Relaxed surfaces of La9Al2N8Ba (P4/nmm)

Miller indices refer to the conventional cell with roughly a = 3.8 Å, c = 59.7 Å. A slab's termination, or an adsorbate's site, needn't be the most stable one. Unless it was free, the lattice is the bulk crystal's, which may come from another functional.

A (001) slab (4 Al, 2 Ba, 18 La and 16 N atoms), relaxed in r2SCAN:
40
Lattice="3.7701 0 0 0 3.7701 0 0 0 71.6228" pbc="T T F"
Ba 2.828 2.828 7.936
Al 0.943 0.943 10.179
N 0.943 0.943 12.068
La 2.828 2.828 12.069
N 2.828 2.828 14.51
La 0.943 0.943 14.649
N 0.943 0.943 17.236
La 2.828 2.828 17.296
La 0.943 0.943 19.9
N 2.828 2.828 19.86
La 2.828 2.828 22.523
N 0.943 0.943 22.559
La 0.943 0.943 25.125
N 2.828 2.828 25.184
La 2.828 2.828 27.773
N 0.943 0.943 27.915
La 0.943 0.943 30.357
N 2.828 2.828 30.352
Al 2.828 2.828 32.25
La 0.943 0.943 34.204
La 2.828 2.828 37.419
Al 0.943 0.943 39.373
N 0.943 0.943 41.271
La 2.828 2.828 41.265
N 2.828 2.828 43.708
La 0.943 0.943 43.849
N 0.943 0.943 46.439
La 2.828 2.828 46.498
La 0.943 0.943 49.1
N 2.828 2.828 49.064
La 2.828 2.828 51.722
N 0.943 0.943 51.763
La 0.943 0.943 54.327
N 2.828 2.828 54.387
La 2.828 2.828 56.974
N 0.943 0.943 57.113
La 0.943 0.943 59.554
N 2.828 2.828 59.555
Al 2.828 2.828 61.444
Ba 0.943 0.943 63.687

A (001) slab with Ba2La14N14 beyond the crystal's formula (12 Al, 8 Ba, 68 La and 62 N atoms), relaxed in r2SCAN:
150
Lattice="3.7701 0 0 0 7.5401 0 0 0 124.7512" pbc="T T F"
La 2.828 2.602 7.873
La 2.828 6.774 7.873
N 0.943 0.918 7.983
N 2.828 2.799 10.145
N 2.828 6.578 10.145
La 0.943 0.918 10.524
La 0.943 4.688 10.512
N 0.943 4.689 12.867
N 0.943 0.918 13.05
La 2.828 2.795 13.193
La 2.828 6.581 13.193
N 2.828 2.813 15.636
N 2.828 6.562 15.635
La 0.943 0.918 15.786
La 0.943 4.688 15.81
N 0.943 4.688 18.327
N 0.943 0.918 18.361
La 2.828 2.799 18.397
La 2.828 6.578 18.398
La 0.943 0.919 20.982
N 2.828 2.806 20.99
La 0.943 4.689 20.984
N 2.828 6.57 20.99
La 2.828 2.803 23.607
La 2.828 6.575 23.607
N 0.943 0.919 23.723
N 0.943 4.689 23.709
La 0.943 0.919 26.182
N 2.828 2.805 26.175
La 0.943 4.689 26.172
N 2.828 6.572 26.175
Al 2.828 2.815 28.064
Al 2.828 6.563 28.063
Ba 0.943 0.919 30.341
Ba 0.943 4.689 30.349
Ba 2.828 2.806 34.439
Ba 2.828 6.576 34.437
Al 0.943 0.918 36.725
Al 0.943 4.695 36.726
N 0.943 0.921 38.611
La 2.828 2.806 38.623
N 0.943 4.692 38.612
La 2.828 6.576 38.626
N 2.828 2.806 41.059
N 2.828 6.577 41.063
La 0.943 0.922 41.205
La 0.943 4.691 41.205
N 0.943 0.925 43.785
N 0.943 4.695 43.785
La 2.828 2.805 43.853
La 2.828 6.575 43.852
N 2.828 2.814 46.413
N 2.828 6.584 46.413
La 0.943 0.92 46.458
La 0.943 4.69 46.458
N 0.943 0.929 49.113
La 2.828 2.807 49.08
N 0.943 4.699 49.113
La 2.828 6.577 49.081
La 0.943 0.923 51.682
N 2.828 2.817 51.739
La 0.943 4.693 51.682
N 2.828 6.587 51.739
La 2.828 2.812 54.331
La 2.828 6.582 54.331
N 0.943 0.928 54.473
N 0.943 4.698 54.473
La 0.943 0.929 56.916
N 2.828 2.814 56.909
La 0.943 4.699 56.916
N 2.828 6.584 56.909
Al 2.828 2.816 58.808
Al 2.828 6.586 58.808
La 0.943 0.935 60.763
La 0.943 4.705 60.763
La 2.828 2.835 63.988
La 2.828 6.605 63.988
Al 0.943 0.954 65.944
Al 0.943 4.724 65.944
N 0.943 0.956 67.842
La 2.828 2.841 67.836
N 0.943 4.726 67.842
La 2.828 6.612 67.836
N 2.828 2.842 70.279
N 2.828 6.612 70.279
La 0.943 0.958 70.42
La 0.943 4.729 70.42
N 0.943 0.953 73.012
N 0.943 4.723 73.012
La 2.828 2.847 73.069
La 2.828 6.617 73.07
N 2.828 2.841 75.638
N 2.828 6.611 75.638
La 0.943 0.963 75.671
La 0.943 4.734 75.671
N 0.943 0.956 78.338
La 2.828 2.85 78.293
N 0.943 4.726 78.338
La 2.828 6.62 78.293
La 0.943 0.965 80.898
La 0.943 4.735 80.899
N 2.828 2.845 80.966
N 2.828 6.615 80.966
La 2.828 2.848 83.546
La 2.828 6.619 83.546
N 0.943 0.964 83.692
N 0.943 4.734 83.688
La 0.943 0.964 86.128
N 2.828 2.849 86.14
La 0.943 4.734 86.125
N 2.828 6.618 86.139
Al 2.828 2.853 88.026
Al 2.828 6.615 88.025
Ba 0.943 0.964 90.312
Ba 0.943 4.734 90.314
Ba 2.828 2.851 94.41
Ba 2.828 6.621 94.402
Al 0.943 0.955 96.688
Al 0.943 4.747 96.688
N 0.943 0.965 98.576
La 2.828 2.851 98.569
N 0.943 4.738 98.577
La 2.828 6.621 98.579
N 2.828 2.851 101.028
N 2.828 6.621 101.042
La 0.943 0.967 101.144
La 0.943 4.735 101.144
N 0.943 0.964 103.761
La 2.828 2.851 103.77
N 0.943 4.74 103.761
La 2.828 6.621 103.767
La 0.943 0.971 106.354
N 2.828 2.852 106.39
La 0.943 4.732 106.354
N 2.828 6.623 106.425
La 2.828 6.622 108.941
La 2.828 2.852 108.965
N 0.943 0.957 109.116
N 0.943 4.748 109.116
La 0.943 0.975 111.558
La 0.943 4.729 111.558
N 2.828 2.852 111.701
N 2.828 6.622 111.884
La 2.828 2.852 114.227
La 2.828 6.622 114.239
N 0.943 0.971 114.606
N 0.943 4.732 114.606
N 2.828 2.852 116.768
La 0.943 1.168 116.878
La 0.943 4.536 116.878

A (001) slab with Ba2La10N10 beyond the crystal's formula (12 Al, 8 Ba, 64 La and 58 N atoms), relaxed in r2SCAN:
142
Lattice="3.7701 0 0 0 7.5401 0 0 0 119.8612" pbc="T T F"
La 0.943 0.722 8.121
La 0.943 4.897 8.121
N 2.828 6.579 8.226
N 0.943 0.918 10.399
N 0.943 4.701 10.399
La 2.828 2.81 10.754
La 2.828 6.579 10.767
N 2.828 2.809 13.118
N 2.828 6.579 13.304
La 0.943 0.916 13.421
La 0.943 4.704 13.422
N 0.943 0.935 15.898
N 0.943 4.684 15.898
La 2.828 2.81 16.018
La 2.828 6.58 15.999
N 2.828 2.809 18.548
La 0.943 0.921 18.591
La 0.943 4.699 18.591
N 2.828 6.579 18.584
La 2.828 2.81 21.201
La 2.828 6.579 21.202
N 0.943 0.928 21.287
N 0.943 4.691 21.287
La 0.943 0.925 23.764
N 2.828 2.809 23.754
La 0.943 4.695 23.766
N 2.828 6.579 23.759
Al 2.828 2.808 25.644
Al 2.828 6.581 25.647
Ba 0.943 0.926 27.925
Ba 0.943 4.694 27.924
Ba 2.828 2.82 32.008
Ba 2.828 6.59 32.007
Al 0.943 0.933 34.293
Al 0.943 4.706 34.293
N 0.943 0.936 36.179
La 2.828 2.82 36.191
N 0.943 4.706 36.179
La 2.828 6.59 36.193
N 2.828 2.82 38.628
N 2.828 6.59 38.628
La 0.943 0.937 38.772
La 0.943 4.706 38.772
N 0.943 0.929 41.35
N 0.943 4.699 41.35
La 2.828 2.824 41.418
La 2.828 6.595 41.417
La 0.943 0.94 44.023
N 2.828 2.815 43.977
La 0.943 4.711 44.023
N 2.828 6.585 43.977
La 2.828 2.825 46.644
La 2.828 6.595 46.644
N 0.943 0.932 46.676
N 0.943 4.702 46.676
La 0.943 0.941 49.244
La 0.943 4.711 49.244
N 2.828 2.816 49.302
N 2.828 6.586 49.302
La 2.828 2.823 51.893
La 2.828 6.593 51.893
N 0.943 0.938 52.033
N 0.943 4.708 52.033
La 0.943 0.938 54.476
N 2.828 2.824 54.469
La 0.943 4.708 54.476
N 2.828 6.594 54.469
Al 2.828 2.824 56.367
Al 2.828 6.594 56.367
La 0.943 0.94 58.321
La 0.943 4.71 58.321
La 2.828 2.83 61.54
La 2.828 6.6 61.54
Al 0.943 0.946 63.494
Al 0.943 4.716 63.494
N 0.943 0.947 65.392
La 2.828 2.832 65.385
N 0.943 4.717 65.392
La 2.828 6.602 65.385
N 2.828 2.832 67.828
N 2.828 6.602 67.828
La 0.943 0.947 67.969
La 0.943 4.717 67.969
N 0.943 0.954 70.56
La 2.828 2.829 70.617
N 0.943 4.724 70.56
La 2.828 6.6 70.617
La 0.943 0.945 73.217
N 2.828 2.839 73.185
La 0.943 4.715 73.217
N 2.828 6.609 73.185
La 2.828 2.83 75.839
La 2.828 6.6 75.839
N 0.943 0.955 75.884
N 0.943 4.725 75.884
La 0.943 0.946 78.443
La 0.943 4.716 78.444
N 2.828 2.841 78.511
N 2.828 6.611 78.511
La 2.828 2.833 81.089
La 2.828 6.605 81.089
N 0.943 0.95 81.233
N 0.943 4.72 81.234
La 0.943 0.95 83.67
N 2.828 2.834 83.682
La 0.943 4.72 83.669
N 2.828 6.605 83.682
Al 2.828 2.837 85.568
Al 2.828 6.604 85.568
Ba 0.943 0.95 87.854
Ba 0.943 4.721 87.854
Ba 2.828 2.844 91.937
Ba 2.828 6.617 91.937
Al 0.943 0.962 94.217
Al 0.943 4.729 94.214
N 0.943 0.961 96.108
La 2.828 2.845 96.097
N 0.943 4.731 96.103
La 2.828 6.615 96.095
N 2.828 2.842 98.574
N 2.828 6.619 98.574
La 0.943 0.96 98.661
La 0.943 4.731 98.66
N 0.943 0.961 101.313
La 2.828 2.85 101.27
N 0.943 4.732 101.277
La 2.828 6.612 101.27
La 0.943 0.961 103.844
La 0.943 4.73 103.862
N 2.828 2.835 103.963
N 2.828 6.627 103.963
La 2.828 2.855 106.44
La 2.828 6.607 106.44
N 0.943 4.731 106.558
N 0.943 0.961 106.743
La 0.943 0.961 109.107
La 0.943 4.731 109.094
N 2.828 2.852 109.463
N 2.828 6.609 109.462
N 0.943 4.731 111.635
La 2.828 3.048 111.741
La 2.828 6.413 111.741

A (001) slab with Ba2La2N2 beyond the crystal's formula (12 Al, 8 Ba, 56 La and 50 N atoms), relaxed in r2SCAN:
126
Lattice="3.7701 0 0 0 7.5401 0 0 0 109.1462" pbc="T T F"
La 0.943 0.743 8.079
La 0.943 4.915 8.078
N 2.828 6.599 8.178
N 0.943 0.938 10.381
N 0.943 4.72 10.38
La 2.828 2.829 10.679
La 2.828 6.599 10.703
N 2.828 2.829 13.078
La 0.943 0.935 13.301
La 0.943 4.724 13.302
N 2.828 6.599 13.256
N 0.943 0.956 15.879
La 2.828 2.829 15.873
N 0.943 4.701 15.879
La 2.828 6.599 15.871
La 0.943 0.942 18.422
N 2.828 2.829 18.378
La 0.943 4.716 18.422
N 2.828 6.599 18.403
Al 2.828 2.829 20.276
Al 2.828 6.599 20.294
Ba 0.943 0.949 22.561
Ba 0.943 4.71 22.561
Ba 2.828 2.831 26.64
Ba 2.828 6.601 26.642
Al 0.943 0.95 28.93
Al 0.943 4.712 28.93
N 0.943 0.946 30.816
La 2.828 2.831 30.83
N 0.943 4.716 30.816
La 2.828 6.601 30.828
N 2.828 2.831 33.266
N 2.828 6.601 33.265
La 0.943 0.945 33.41
La 0.943 4.716 33.41
N 0.943 0.946 35.988
N 0.943 4.717 35.988
La 2.828 2.831 36.056
La 2.828 6.601 36.056
N 2.828 2.832 38.616
N 2.828 6.602 38.617
La 0.943 0.945 38.661
La 0.943 4.715 38.661
N 0.943 0.945 41.315
La 2.828 2.831 41.283
N 0.943 4.715 41.315
La 2.828 6.601 41.283
La 0.943 0.944 43.884
N 2.828 2.833 43.942
La 0.943 4.715 43.884
N 2.828 6.603 43.942
La 2.828 2.83 46.532
La 2.828 6.6 46.532
N 0.943 0.945 46.673
N 0.943 4.715 46.673
La 0.943 0.945 49.116
N 2.828 2.83 49.11
La 0.943 4.715 49.116
N 2.828 6.6 49.11
Al 2.828 2.83 51.008
Al 2.828 6.6 51.008
La 0.943 0.944 52.963
La 0.943 4.714 52.963
La 2.828 2.826 56.183
La 2.828 6.596 56.183
Al 0.943 0.94 58.138
Al 0.943 4.711 58.138
N 0.943 0.94 60.036
La 2.828 2.825 60.03
N 0.943 4.71 60.036
La 2.828 6.595 60.03
N 2.828 2.825 62.473
N 2.828 6.595 62.473
La 0.943 0.94 62.614
La 0.943 4.71 62.614
N 0.943 0.938 65.205
N 0.943 4.708 65.204
La 2.828 2.826 65.262
La 2.828 6.596 65.262
N 2.828 2.825 67.831
N 2.828 6.595 67.831
La 0.943 0.939 67.863
La 0.943 4.709 67.863
N 0.943 0.938 70.53
La 2.828 2.825 70.485
N 0.943 4.708 70.53
La 2.828 6.595 70.485
La 0.943 0.939 73.091
La 0.943 4.71 73.09
N 2.828 2.824 73.158
N 2.828 6.593 73.158
La 2.828 2.825 75.737
La 2.828 6.594 75.737
N 0.943 0.939 75.88
N 0.943 4.709 75.882
La 0.943 0.939 78.316
N 2.828 2.824 78.33
La 0.943 4.709 78.319
N 2.828 6.594 78.33
Al 2.828 2.82 80.216
Al 2.828 6.598 80.216
Ba 0.943 0.939 82.506
Ba 0.943 4.71 82.504
Ba 2.828 2.821 86.586
Ba 2.828 6.6 86.586
Al 0.943 0.941 88.87
Al 0.943 4.711 88.853
La 2.828 2.828 90.724
N 0.943 4.711 90.744
La 2.828 6.594 90.724
N 0.943 0.941 90.768
La 0.943 0.941 93.273
N 2.828 2.814 93.267
La 0.943 4.711 93.275
N 2.828 6.609 93.267
La 2.828 2.835 95.845
La 2.828 6.587 95.845
N 0.943 4.711 95.891
N 0.943 0.941 96.068
La 0.943 4.711 98.443
La 0.943 0.941 98.468
N 2.828 2.832 98.765
N 2.828 6.59 98.766
N 0.943 4.711 100.968
La 2.828 3.027 101.067
La 2.828 6.395 101.068

A (001) slab with Ba2 beyond the crystal's formula (8 Al, 6 Ba, 36 La and 32 N atoms), relaxed in r2SCAN:
82
Lattice="5.3317 0 0 0 5.3317 0 0 0 79.7971" pbc="T T F"
Ba 1.333 0 8.231
Ba 3.999 0 11.959
Ba 1.333 2.666 11.959
Al 1.333 0 14.262
Al 3.999 2.666 14.255
N 3.999 2.666 16.145
N 1.333 0 16.154
La 3.999 0 16.16
La 1.333 2.666 16.16
N 3.999 0 18.603
N 1.333 2.666 18.603
La 1.333 0 18.74
La 3.999 2.666 18.741
N 1.333 0 21.331
N 3.999 2.666 21.326
La 3.999 0 21.388
La 1.333 2.666 21.388
La 1.333 0 23.996
N 3.999 0 23.955
N 1.333 2.666 23.955
La 3.999 2.666 23.997
La 3.999 0 26.621
La 1.333 2.666 26.621
N 1.333 0 26.656
N 3.999 2.666 26.654
La 1.333 0 29.222
La 3.999 2.666 29.223
N 3.999 0 29.278
N 1.333 2.666 29.278
La 3.999 0 31.87
La 1.333 2.666 31.87
N 1.333 0 32.009
N 3.999 2.666 32.008
N 3.999 0 34.444
N 1.333 2.666 34.444
La 1.333 0 34.452
La 3.999 2.666 34.452
Al 3.999 0 36.342
Al 1.333 2.666 36.342
La 1.333 0 38.293
La 3.999 2.666 38.293
La 3.999 0 41.504
La 1.333 2.666 41.504
Al 1.333 0 43.455
Al 3.999 2.666 43.455
La 3.999 0 45.345
La 1.333 2.666 45.345
N 1.333 0 45.353
N 3.999 2.666 45.353
N 3.999 0 47.789
N 1.333 2.666 47.788
La 1.333 0 47.928
La 3.999 2.666 47.928
N 1.333 0 50.519
N 3.999 2.666 50.519
La 3.999 0 50.575
La 1.333 2.666 50.575
N 3.999 0 53.143
N 1.333 2.666 53.141
La 1.333 0 53.176
La 3.999 2.666 53.176
N 1.333 0 55.842
La 3.999 0 55.801
La 1.333 2.666 55.801
N 3.999 2.666 55.842
La 1.333 0 58.409
La 3.999 2.666 58.409
N 3.999 0 58.471
N 1.333 2.666 58.466
La 3.999 0 61.056
La 1.333 2.666 61.057
N 1.333 0 61.194
N 3.999 2.666 61.194
La 1.333 0 63.637
N 1.333 2.666 63.643
La 3.999 2.666 63.637
N 3.999 0 63.652
Al 3.999 0 65.542
Al 1.333 2.666 65.535
Ba 1.333 0 67.838
Ba 3.999 2.666 67.838
Ba 1.333 2.666 71.566

A (001) slab with Al2Ba3La7N6 beyond the crystal's formula (12 Al, 8 Ba, 52 La and 46 N atoms), relaxed in r2SCAN:
118
Lattice="3.7701 0 0 0 7.5401 0 0 0 103.8482" pbc="T T F"
La 2.828 2.621 8.079
La 2.828 6.785 8.079
N 0.943 0.933 8.211
N 2.828 2.811 10.38
N 2.828 6.595 10.38
La 0.943 0.933 10.698
La 0.943 4.703 10.671
N 0.943 4.703 13.114
N 0.943 0.933 13.328
La 2.828 2.799 13.28
La 2.828 6.607 13.281
N 2.828 2.837 15.731
N 2.828 6.569 15.73
La 0.943 4.703 15.761
La 0.943 0.933 15.863
Al 2.828 2.941 17.635
Al 2.828 6.465 17.635
Ba 0.943 0.933 19.841
Ba 0.943 4.703 19.956
Ba 2.828 2.817 23.993
Ba 2.828 6.591 23.993
Al 0.943 0.934 26.282
Al 0.943 4.704 26.285
N 0.943 0.934 28.168
La 2.828 2.819 28.182
N 0.943 4.704 28.171
La 2.828 6.589 28.182
N 2.828 2.82 30.619
N 2.828 6.591 30.619
La 0.943 0.933 30.763
La 0.943 4.703 30.762
N 0.943 0.942 33.34
N 0.943 4.712 33.342
La 2.828 2.816 33.409
La 2.828 6.586 33.409
La 0.943 0.931 36.015
N 2.828 2.825 35.969
La 0.943 4.702 36.014
N 2.828 6.596 35.969
La 2.828 2.818 38.636
La 2.828 6.588 38.636
N 0.943 0.94 38.667
N 0.943 4.71 38.667
La 0.943 0.934 41.237
La 0.943 4.705 41.237
N 2.828 2.825 41.293
N 2.828 6.595 41.293
La 2.828 2.821 43.885
La 2.828 6.591 43.885
N 0.943 0.937 44.024
N 0.943 4.707 44.024
La 0.943 0.937 46.468
N 2.828 2.822 46.462
La 0.943 4.707 46.468
N 2.828 6.592 46.462
Al 2.828 2.822 48.36
Al 2.828 6.592 48.36
La 0.943 0.938 50.315
La 0.943 4.708 50.315
La 2.828 2.832 53.533
La 2.828 6.602 53.533
Al 0.943 0.948 55.488
Al 0.943 4.718 55.488
N 0.943 0.949 57.386
La 2.828 2.833 57.38
N 0.943 4.719 57.386
La 2.828 6.603 57.38
N 2.828 2.834 59.824
N 2.828 6.604 59.824
La 0.943 0.949 59.963
La 0.943 4.719 59.963
N 0.943 0.945 62.555
La 2.828 2.836 62.611
N 0.943 4.715 62.555
La 2.828 6.606 62.611
La 0.943 0.952 65.212
N 2.828 2.83 65.181
La 0.943 4.722 65.212
N 2.828 6.601 65.181
La 2.828 2.839 67.834
La 2.828 6.609 67.834
N 0.943 0.945 67.879
N 0.943 4.714 67.879
La 0.943 0.954 70.439
La 0.943 4.724 70.439
N 2.828 2.828 70.508
N 2.828 6.598 70.506
La 2.828 2.837 73.085
La 2.828 6.607 73.086
N 0.943 0.95 73.229
N 0.943 4.72 73.229
La 0.943 0.951 75.666
N 2.828 2.836 75.68
La 0.943 4.721 75.666
N 2.828 6.606 75.677
Al 2.828 2.836 77.566
Al 2.828 6.606 77.564
Ba 0.943 0.953 79.855
Ba 0.943 4.719 79.855
Ba 2.828 6.607 83.893
Ba 2.828 2.837 84.007
Al 0.943 0.829 86.213
Al 0.943 4.845 86.213
La 2.828 2.837 87.985
N 0.943 0.933 88.118
N 0.943 4.741 88.118
La 2.828 6.607 88.088
N 2.828 2.837 90.52
La 0.943 0.971 90.568
La 0.943 4.703 90.567
N 2.828 6.607 90.734
La 2.828 2.837 93.151
La 2.828 6.607 93.177
N 0.943 0.959 93.468
N 0.943 4.715 93.468
N 2.828 2.837 95.638
La 0.943 1.149 95.769
La 0.943 4.525 95.769

A (001) slab with Al4La32N26 beyond the crystal's formula (12 Al, 4 Ba, 68 La and 58 N atoms), relaxed in r2SCAN:
142
Lattice="3.7701 0 0 0 7.5401 0 0 0 118.2817" pbc="T T F"
La 0.943 0.753 8.045
La 0.943 4.928 8.046
N 2.828 6.611 8.15
N 0.943 0.948 10.322
N 0.943 4.733 10.322
La 2.828 2.841 10.682
La 2.828 6.611 10.694
N 2.828 2.841 13.042
N 2.828 6.612 13.227
La 0.943 0.947 13.353
La 0.943 4.735 13.353
N 0.943 0.966 15.824
N 0.943 4.716 15.825
La 2.828 6.611 15.932
La 2.828 2.841 15.952
La 0.943 0.951 18.524
N 2.828 2.842 18.476
La 0.943 4.73 18.524
N 2.828 6.612 18.511
La 2.828 2.841 21.135
La 2.828 6.611 21.136
N 0.943 0.959 21.222
N 0.943 4.722 21.222
La 0.943 0.956 23.705
N 2.828 2.841 23.683
La 0.943 4.726 23.705
N 2.828 6.611 23.688
Al 2.828 2.84 25.586
Al 2.828 6.611 25.589
La 0.943 0.956 27.543
La 0.943 4.724 27.543
La 2.828 2.837 30.77
La 2.828 6.607 30.77
Al 0.943 0.952 32.726
Al 0.943 4.722 32.726
N 0.943 0.952 34.623
La 2.828 2.837 34.618
N 0.943 4.722 34.623
La 2.828 6.607 34.618
N 2.828 2.837 37.06
N 2.828 6.607 37.06
La 0.943 0.952 37.202
La 0.943 4.722 37.202
N 0.943 0.951 39.793
N 0.943 4.721 39.793
La 2.828 2.837 39.851
La 2.828 6.607 39.851
N 2.828 2.837 42.419
N 2.828 6.607 42.419
La 0.943 0.951 42.452
La 0.943 4.721 42.452
N 0.943 0.951 45.119
La 2.828 2.836 45.074
N 0.943 4.721 45.119
La 2.828 6.606 45.074
La 0.943 0.951 47.679
N 2.828 2.836 47.747
La 0.943 4.721 47.679
N 2.828 6.606 47.747
La 2.828 2.835 50.326
La 2.828 6.605 50.326
N 0.943 0.95 50.471
N 0.943 4.72 50.471
La 0.943 0.95 52.907
N 2.828 2.835 52.919
La 0.943 4.72 52.907
N 2.828 6.605 52.919
Al 2.828 2.835 54.806
Al 2.828 6.605 54.806
Ba 0.943 0.949 57.092
Ba 0.943 4.719 57.092
Ba 2.828 2.821 61.189
Ba 2.828 6.591 61.189
Al 0.943 0.935 63.476
Al 0.943 4.705 63.476
N 0.943 0.935 65.362
La 2.828 2.82 65.375
N 0.943 4.705 65.362
La 2.828 6.59 65.375
N 2.828 2.82 67.811
N 2.828 6.59 67.811
La 0.943 0.935 67.955
La 0.943 4.705 67.955
N 0.943 0.934 70.535
N 0.943 4.704 70.535
La 2.828 2.819 70.602
La 2.828 6.589 70.602
La 0.943 0.934 73.208
N 2.828 2.819 73.163
La 0.943 4.704 73.208
N 2.828 6.589 73.163
La 2.828 2.819 75.83
La 2.828 6.589 75.83
N 0.943 0.933 75.862
N 0.943 4.703 75.862
La 0.943 0.933 78.431
La 0.943 4.703 78.431
N 2.828 2.819 78.489
N 2.828 6.589 78.489
La 2.828 2.818 81.08
La 2.828 6.589 81.08
N 0.943 0.933 81.222
N 0.943 4.704 81.221
La 0.943 0.933 83.664
N 2.828 2.818 83.658
La 0.943 4.703 83.664
N 2.828 6.588 83.658
Al 2.828 2.818 85.556
Al 2.828 6.588 85.556
La 0.943 0.933 87.512
La 0.943 4.703 87.512
La 2.828 2.814 90.738
La 2.828 6.586 90.738
Al 0.943 0.93 92.696
Al 0.943 4.7 92.692
N 0.943 0.929 94.598
La 2.828 2.814 94.577
N 0.943 4.699 94.594
La 2.828 6.584 94.577
La 0.943 0.929 97.147
N 2.828 2.811 97.06
La 0.943 4.699 97.146
N 2.828 6.588 97.06
N 0.943 0.928 99.806
La 2.828 2.819 99.758
N 0.943 4.698 99.77
La 2.828 6.58 99.758
La 0.943 0.929 102.33
La 0.943 4.699 102.35
N 2.828 2.804 102.457
N 2.828 6.595 102.457
La 2.828 2.823 104.929
La 2.828 6.576 104.929
N 0.943 4.699 105.055
N 0.943 0.929 105.239
La 0.943 0.929 107.6
La 0.943 4.699 107.588
N 2.828 2.822 107.96
N 2.828 6.578 107.96
N 0.943 4.699 110.132
La 2.828 3.017 110.237
La 2.828 6.382 110.236
